Relaxed structures from a DFT study of the Σ17 (410)[001] symmetric tilt grain boundary in bcc Ta

They can include metastable forms and reference structures, such as a clean host or a free molecule. Learned potentials proposed many of the starting structures, and made any amorphous part.

One form of the boundary (Ta62), relaxed in r2SCAN:
62
Lattice="3.3048 0 0 0 13.6261 0 0 0 25.2127" pbc="T T T"
Ta 1.652 9.822 0.123
Ta 0 1.377 0.528
Ta 1.652 6.611 0.928
Ta 0 11.82 1.36
Ta 1.652 3.407 1.746
Ta 0 8.619 2.131
Ta 1.652 0.202 2.564
Ta 0 5.436 2.963
Ta 1.652 10.618 3.368
Ta 0 2.222 3.725
Ta 1.652 7.417 4.161
Ta 0 12.617 4.562
Ta 1.652 4.164 4.92
Ta 0 9.45 5.337
Ta 1.652 1.156 5.699
Ta 0 6.054 6.099
Ta 1.652 11.307 6.669
Ta 0 3.16 7.204
Ta 1.652 8.274 7.255
Ta 0 13.384 7.41
Ta 0 6.571 8.688
Ta 1.652 1.461 8.843
Ta 0 9.973 8.894
Ta 1.652 4.494 9.428
Ta 0 12.867 9.999
Ta 1.652 7.969 10.398
Ta 0 2.637 10.76
Ta 1.652 10.977 11.177
Ta 0 5.804 11.535
Ta 1.652 0.604 11.937
Ta 0 9.035 12.372
Ta 1.652 3.805 12.729
Ta 0 12.249 13.134
Ta 1.652 7.015 13.534
Ta 0 1.806 13.967
Ta 1.652 10.22 14.352
Ta 0 5.007 14.737
Ta 1.652 13.424 15.17
Ta 0 8.19 15.57
Ta 1.652 3.008 15.975
Ta 0 11.404 16.332
Ta 1.652 6.209 16.767
Ta 0 1.009 17.169
Ta 1.652 9.462 17.527
Ta 0 4.176 17.944
Ta 1.652 12.47 18.306
Ta 0 7.572 18.705
Ta 1.652 2.319 19.276
Ta 0 10.466 19.81
Ta 1.652 5.352 19.861
Ta 0 0.242 20.016
Ta 0 7.055 21.294
Ta 1.652 12.165 21.449
Ta 0 3.653 21.5
Ta 1.652 9.132 22.035
Ta 0 0.759 22.605
Ta 1.652 5.657 23.005
Ta 0 10.989 23.367
Ta 1.652 2.649 23.784
Ta 0 7.822 24.142
Ta 1.652 13.022 24.543
Ta 0 4.591 24.979

One form of the boundary (Ta62), relaxed in r2SCAN:
62
Lattice="3.3048 0 0 0 13.6261 0 0 0 25.2522" pbc="T T T"
Ta 2.479 0.812 0.199
Ta 0.826 6.016 0.57
Ta 2.479 11.171 1.043
Ta 0.826 2.834 1.329
Ta 2.479 8.017 1.864
Ta 0.826 13.178 2.193
Ta 2.479 4.903 2.533
Ta 0.826 9.966 3.129
Ta 2.479 1.565 3.303
Ta 0.826 6.89 3.903
Ta 2.479 12.021 4.202
Ta 0.826 3.743 4.384
Ta 2.479 8.731 5.277
Ta 0.826 0.305 5.422
Ta 2.479 5.681 5.884
Ta 2.479 2.419 6.109
Ta 0.826 10.814 6.102
Ta 2.479 12.613 7.545
Ta 0.826 4.1 7.551
Ta 0.826 7.434 7.569
Ta 2.479 1.862 8.682
Ta 0.826 10.335 8.722
Ta 2.479 5.48 9.215
Ta 0.826 13.542 9.718
Ta 2.479 8.402 9.918
Ta 0.826 3.3 10.507
Ta 2.479 11.574 10.765
Ta 0.826 6.471 11.223
Ta 2.479 1.231 11.658
Ta 0.826 9.612 11.927
Ta 2.479 4.457 12.468
Ta 0.826 12.814 12.825
Ta 2.479 7.61 13.197
Ta 0.826 2.455 13.669
Ta 2.479 10.793 13.956
Ta 0.826 5.61 14.49
Ta 2.479 0.448 14.819
Ta 0.826 8.723 15.159
Ta 2.479 3.66 15.755
Ta 0.826 12.061 15.929
Ta 2.479 6.737 16.529
Ta 0.826 1.605 16.828
Ta 2.479 9.883 17.01
Ta 0.826 4.896 17.903
Ta 2.479 13.321 18.048
Ta 0.826 7.945 18.511
Ta 2.479 2.813 18.728
Ta 0.826 11.207 18.735
Ta 0.826 1.013 20.171
Ta 2.479 6.192 20.195
Ta 2.479 9.527 20.177
Ta 2.479 3.291 21.348
Ta 0.826 11.764 21.308
Ta 0.826 8.147 21.841
Ta 2.479 0.084 22.344
Ta 0.826 5.224 22.544
Ta 2.479 10.326 23.134
Ta 0.826 2.052 23.391
Ta 2.479 7.156 23.849
Ta 0.826 12.395 24.284
Ta 2.479 4.014 24.553
Ta 0.826 9.169 25.094

One form of the boundary (Ta64), relaxed in r2SCAN:
64
Lattice="3.3048 0 0 0 13.6261 0 0 0 26.0469" pbc="T T T"
Ta 1.652 10.643 0.263
Ta 0 2.156 0.587
Ta 1.652 7.507 0.949
Ta 0 12.573 1.513
Ta 1.652 4.159 1.716
Ta 0 9.499 2.299
Ta 1.652 0.994 2.599
Ta 0 6.342 2.791
Ta 1.652 11.341 3.675
Ta 0 2.905 3.831
Ta 1.652 8.292 4.285
Ta 1.652 5.024 4.516
Ta 0 13.426 4.502
Ta 1.652 1.587 5.948
Ta 0 6.706 5.951
Ta 0 10.047 5.974
Ta 1.652 4.448 7.085
Ta 0 12.934 7.132
Ta 1.652 8.096 7.6
Ta 0 2.496 8.118
Ta 1.652 11.015 8.335
Ta 0 5.886 8.877
Ta 1.652 0.545 9.188
Ta 0 9.094 9.612
Ta 1.652 3.797 10.048
Ta 0 12.239 10.364
Ta 1.652 7.045 10.803
Ta 0 1.777 11.267
Ta 1.652 10.269 11.604
Ta 0 4.974 12.026
Ta 1.652 13.447 12.446
Ta 0 8.224 12.778
Ta 1.652 2.983 13.286
Ta 0 11.47 13.61
Ta 1.652 6.119 13.973
Ta 0 1.053 14.537
Ta 1.652 9.467 14.739
Ta 0 4.127 15.322
Ta 1.652 12.633 15.622
Ta 0 7.284 15.815
Ta 1.652 2.285 16.698
Ta 0 10.721 16.855
Ta 1.652 5.334 17.309
Ta 0 0.2 17.525
Ta 1.652 8.602 17.539
Ta 0 3.58 18.997
Ta 0 6.92 18.974
Ta 1.652 12.039 18.971
Ta 1.652 9.178 20.109
Ta 0 0.692 20.155
Ta 1.652 5.53 20.623
Ta 0 11.13 21.141
Ta 1.652 2.611 21.358
Ta 0 7.74 21.9
Ta 1.652 13.081 22.211
Ta 0 4.533 22.635
Ta 1.652 9.829 23.072
Ta 0 1.387 23.387
Ta 1.652 6.581 23.827
Ta 0 11.849 24.29
Ta 1.652 3.357 24.627
Ta 0 8.652 25.049
Ta 1.652 0.179 25.469
Ta 0 5.402 25.802

One form of the boundary (Ta126), relaxed in r2SCAN:
126
Lattice="6.6096 0 0 0 13.6261 0 0 0 25.6407" pbc="T T T"
Ta 0.832 13.016 0.29
Ta 4.125 13.02 0.293
Ta 2.48 4.663 0.657
Ta 5.781 4.659 0.664
Ta 0.815 9.809 1.171
Ta 4.142 9.812 1.17
Ta 2.477 1.412 1.473
Ta 5.784 1.416 1.467
Ta 0.807 6.639 1.921
Ta 4.15 6.637 1.921
Ta 2.478 11.826 2.305
Ta 5.784 11.848 2.3
Ta 0.835 3.498 2.602
Ta 4.121 3.496 2.603
Ta 2.479 8.538 3.121
Ta 5.782 8.522 3.241
Ta 0.845 0.117 3.48
Ta 4.111 0.116 3.485
Ta 5.782 5.451 3.947
Ta 2.478 5.565 3.989
Ta 0.712 10.66 4.273
Ta 4.244 10.661 4.272
Ta 2.476 2.128 4.408
Ta 5.784 2.099 4.407
Ta 0.837 4.071 5.704
Ta 4.118 4.068 5.704
Ta 0.621 7.182 5.704
Ta 4.336 7.184 5.704
Ta 2.478 9.114 5.704
Ta 2.478 12.495 5.704
Ta 5.784 12.773 5.704
Ta 2.476 2.128 7
Ta 5.784 2.099 7.001
Ta 0.712 10.66 7.136
Ta 4.244 10.661 7.136
Ta 2.478 5.565 7.419
Ta 5.782 5.451 7.461
Ta 0.845 0.117 7.928
Ta 4.111 0.116 7.923
Ta 5.782 8.522 8.167
Ta 2.479 8.538 8.287
Ta 0.835 3.498 8.806
Ta 4.121 3.496 8.805
Ta 2.478 11.826 9.103
Ta 5.784 11.848 9.108
Ta 0.807 6.639 9.487
Ta 4.15 6.637 9.487
Ta 2.477 1.412 9.935
Ta 5.784 1.416 9.941
Ta 0.815 9.809 10.237
Ta 4.142 9.812 10.238
Ta 5.781 4.659 10.744
Ta 2.48 4.663 10.751
Ta 0.832 13.016 11.118
Ta 4.125 13.02 11.115
Ta 2.482 7.828 11.471
Ta 5.78 7.814 11.478
Ta 4.128 2.625 11.95
Ta 0.829 2.627 11.952
Ta 2.482 11.001 12.279
Ta 5.78 10.999 12.276
Ta 0.83 5.812 12.75
Ta 4.128 5.798 12.757
Ta 2.484 0.607 13.113
Ta 5.778 0.61 13.111
Ta 0.829 8.967 13.484
Ta 4.13 8.963 13.477
Ta 2.468 3.814 13.991
Ta 5.795 3.817 13.992
Ta 0.826 12.21 14.288
Ta 4.132 12.214 14.293
Ta 2.46 6.989 14.742
Ta 5.803 6.987 14.742
Ta 0.826 1.779 15.12
Ta 4.132 1.8 15.125
Ta 2.489 10.131 15.424
Ta 5.774 10.128 15.422
Ta 4.13 5.088 15.941
Ta 0.827 5.104 16.062
Ta 2.499 13.51 16.305
Ta 5.765 13.509 16.301
Ta 4.131 8.061 16.81
Ta 0.828 8.175 16.767
Ta 2.366 2.965 17.093
Ta 5.897 2.966 17.093
Ta 0.825 11.527 17.227
Ta 4.134 11.499 17.228
Ta 0.826 0.854 18.524
Ta 4.132 1.131 18.524
Ta 4.132 4.512 18.524
Ta 2.274 6.442 18.524
Ta 5.989 6.444 18.524
Ta 2.491 9.558 18.524
Ta 5.773 9.556 18.524
Ta 0.825 11.527 19.822
Ta 4.134 11.499 19.82
Ta 2.366 2.965 19.956
Ta 5.897 2.966 19.956
Ta 4.131 8.061 20.239
Ta 0.828 8.175 20.281
Ta 2.499 13.51 20.743
Ta 5.765 13.509 20.748
Ta 0.827 5.104 20.987
Ta 4.13 5.088 21.107
Ta 2.489 10.131 21.625
Ta 5.774 10.128 21.627
Ta 0.826 1.779 21.929
Ta 4.132 1.8 21.924
Ta 2.46 6.989 22.307
Ta 5.803 6.987 22.307
Ta 0.826 12.21 22.761
Ta 4.132 12.214 22.755
Ta 2.468 3.814 23.058
Ta 5.795 3.817 23.057
Ta 0.829 8.967 23.565
Ta 4.13 8.963 23.571
Ta 2.484 0.607 23.935
Ta 5.778 0.61 23.938
Ta 0.83 5.812 24.299
Ta 4.128 5.798 24.292
Ta 2.482 11.001 24.77
Ta 5.78 10.999 24.773
Ta 0.829 2.627 25.096
Ta 4.128 2.625 25.099
Ta 2.482 7.828 25.577
Ta 5.78 7.814 25.57

One form of the boundary (Ta66), relaxed in r2SCAN:
66
Lattice="3.3048 0 0 0 13.6261 0 0 0 26.9311" pbc="T T T"
Ta 1.301 3.568 0.255
Ta 2.961 8.854 0.671
Ta 1.313 0.407 0.936
Ta 2.971 5.603 1.501
Ta 1.29 10.843 1.808
Ta 2.978 2.387 2.227
Ta 1.323 7.649 2.691
Ta 2.938 12.864 2.932
Ta 1.343 4.376 3.461
Ta 2.907 9.628 3.885
Ta 1.349 1.185 4.223
Ta 3.023 6.479 4.631
Ta 1.158 11.692 4.88
Ta 3.033 3.027 5.505
Ta 1.387 8.479 6
Ta 2.984 13.624 6.279
Ta 1.405 5.038 6.392
Ta 2.431 11.008 7.071
Ta 1.575 1.761 7.75
Ta 3.261 6.729 7.826
Ta 0.484 9.448 8.624
Ta 1.969 4.382 8.938
Ta 0.478 12.861 8.962
Ta 1.923 7.586 9.958
Ta 0.26 2.371 10.072
Ta 2.08 10.886 10.419
Ta 0.292 5.565 10.988
Ta 1.975 0.372 11.112
Ta 0.356 8.885 11.793
Ta 1.979 3.578 12.095
Ta 0.367 12.057 12.372
Ta 1.985 6.793 12.989
Ta 0.337 1.569 13.199
Ta 2.004 10.058 13.721
Ta 0.344 4.772 14.137
Ta 1.992 13.219 14.401
Ta 0.333 8.023 14.967
Ta 2.015 2.783 15.274
Ta 0.327 11.239 15.693
Ta 1.982 5.977 16.157
Ta 0.367 0.763 16.398
Ta 1.962 9.25 16.927
Ta 0.397 3.998 17.351
Ta 1.956 12.441 17.688
Ta 0.282 7.147 18.096
Ta 2.147 1.935 18.346
Ta 0.272 10.6 18.97
Ta 1.918 5.147 19.465
Ta 0.32 0.003 19.745
Ta 1.9 8.588 19.857
Ta 0.874 2.618 20.536
Ta 1.73 11.865 21.216
Ta 0.044 6.897 21.292
Ta 2.821 4.178 22.089
Ta 2.827 0.765 22.427
Ta 1.336 9.245 22.403
Ta 1.382 6.04 23.424
Ta 3.044 11.255 23.537
Ta 1.224 2.74 23.885
Ta 3.013 8.061 24.454
Ta 1.33 13.254 24.577
Ta 2.949 4.741 25.259
Ta 1.325 10.048 25.56
Ta 2.937 1.569 25.838
Ta 1.32 6.833 26.455
Ta 2.968 12.058 26.664

The cleaved cell (Ta62), relaxed in r2SCAN:
62
Lattice="3.3048 0 0 0 13.6261 0 0 0 38.2127" pbc="T T F"
Ta 0.002 6.689 7.016
Ta 1.655 1.513 7.438
Ta 0.002 9.841 7.793
Ta 1.655 4.677 7.966
Ta 0.002 13.1 8.376
Ta 1.655 7.813 8.821
Ta 0.002 2.624 9.21
Ta 1.655 11.069 9.554
Ta 0.002 5.816 9.974
Ta 1.655 0.629 10.379
Ta 0.002 9.041 10.769
Ta 1.655 3.812 11.216
Ta 0.002 12.229 11.572
Ta 1.655 7.011 12.028
Ta 0.002 1.802 12.454
Ta 1.655 10.206 12.799
Ta 0.002 5.006 13.218
Ta 1.655 13.402 13.609
Ta 0.002 8.184 14.012
Ta 1.655 2.989 14.434
Ta 0.002 11.381 14.764
Ta 1.655 6.206 15.225
Ta 0.002 0.982 15.62
Ta 1.655 9.446 15.979
Ta 0.002 4.16 16.405
Ta 1.655 12.439 16.751
Ta 0.002 7.552 17.167
Ta 1.655 2.295 17.721
Ta 1.655 5.337 18.313
Ta 0.002 10.438 18.269
Ta 0.002 0.219 18.451
Ta 0.002 7.032 19.761
Ta 0.002 3.625 19.944
Ta 1.655 12.15 19.899
Ta 1.655 9.108 20.492
Ta 0.002 0.739 21.045
Ta 1.655 5.626 21.461
Ta 0.002 10.973 21.808
Ta 1.655 2.633 22.234
Ta 0.002 7.795 22.592
Ta 1.655 13.019 22.987
Ta 0.002 4.568 23.448
Ta 1.655 9.802 23.778
Ta 0.002 1.37 24.2
Ta 1.655 6.589 24.604
Ta 0.002 11.819 24.995
Ta 1.655 3.393 25.414
Ta 0.002 8.615 25.759
Ta 1.655 0.198 26.184
Ta 0.002 5.416 26.641
Ta 1.655 10.626 26.996
Ta 0.002 2.228 27.444
Ta 1.655 7.442 27.833
Ta 0.002 12.629 28.239
Ta 1.655 4.256 28.659
Ta 0.002 9.437 29.002
Ta 1.655 1 29.392
Ta 0.002 6.287 29.837
Ta 1.655 11.49 30.246
Ta 0.002 3.028 30.42
Ta 1.655 8.326 30.775
Ta 0.002 13.502 31.196

The cleaved cell (Ta62), relaxed in r2SCAN:
62
Lattice="3.3048 0 0 0 13.6261 0 0 0 38.2127" pbc="T T F"
Ta 0.029 9.904 6.841
Ta 1.681 4.73 7.255
Ta 0.029 13.094 7.631
Ta 1.681 7.896 7.783
Ta 0.029 2.693 8.193
Ta 1.681 11.043 8.64
Ta 0.029 5.832 9.033
Ta 1.681 0.664 9.409
Ta 0.029 9.035 9.786
Ta 1.681 3.828 10.19
Ta 0.029 12.263 10.6
Ta 1.681 7.036 11.039
Ta 0.029 1.825 11.447
Ta 1.681 10.218 11.831
Ta 0.029 5.024 12.256
Ta 1.681 13.437 12.669
Ta 0.029 8.205 13.038
Ta 1.681 3.003 13.447
Ta 0.029 11.401 13.794
Ta 1.681 6.221 14.243
Ta 0.029 1.016 14.653
Ta 1.681 9.471 15.005
Ta 0.029 4.18 15.421
Ta 1.681 12.465 15.776
Ta 0.029 7.569 16.181
Ta 1.681 2.321 16.764
Ta 1.681 5.357 17.339
Ta 0.029 10.466 17.288
Ta 0.029 0.233 17.489
Ta 0.029 7.077 18.764
Ta 1.681 12.169 18.93
Ta 0.029 3.647 18.973
Ta 1.681 9.143 19.514
Ta 0.029 0.766 20.08
Ta 1.681 5.669 20.465
Ta 0.029 10.998 20.85
Ta 1.681 2.658 21.248
Ta 0.029 7.823 21.608
Ta 1.681 13.03 22.018
Ta 0.029 4.599 22.449
Ta 1.681 9.824 22.812
Ta 0.029 1.395 23.219
Ta 1.681 6.627 23.616
Ta 0.029 11.828 24.032
Ta 1.681 3.426 24.437
Ta 0.029 8.639 24.801
Ta 1.681 0.215 25.233
Ta 0.029 5.453 25.616
Ta 1.681 10.658 26.055
Ta 0.029 2.236 26.402
Ta 1.681 7.48 26.879
Ta 0.029 12.664 27.248
Ta 1.681 4.281 27.628
Ta 0.029 9.503 28.076
Ta 1.681 1.017 28.426
Ta 0.029 6.274 28.862
Ta 1.681 11.503 29.247
Ta 0.029 3.024 29.581
Ta 1.681 8.269 29.844
Ta 0.029 13.497 30.421
Ta 1.681 4.972 30.623
Ta 1.681 1.83 31.372
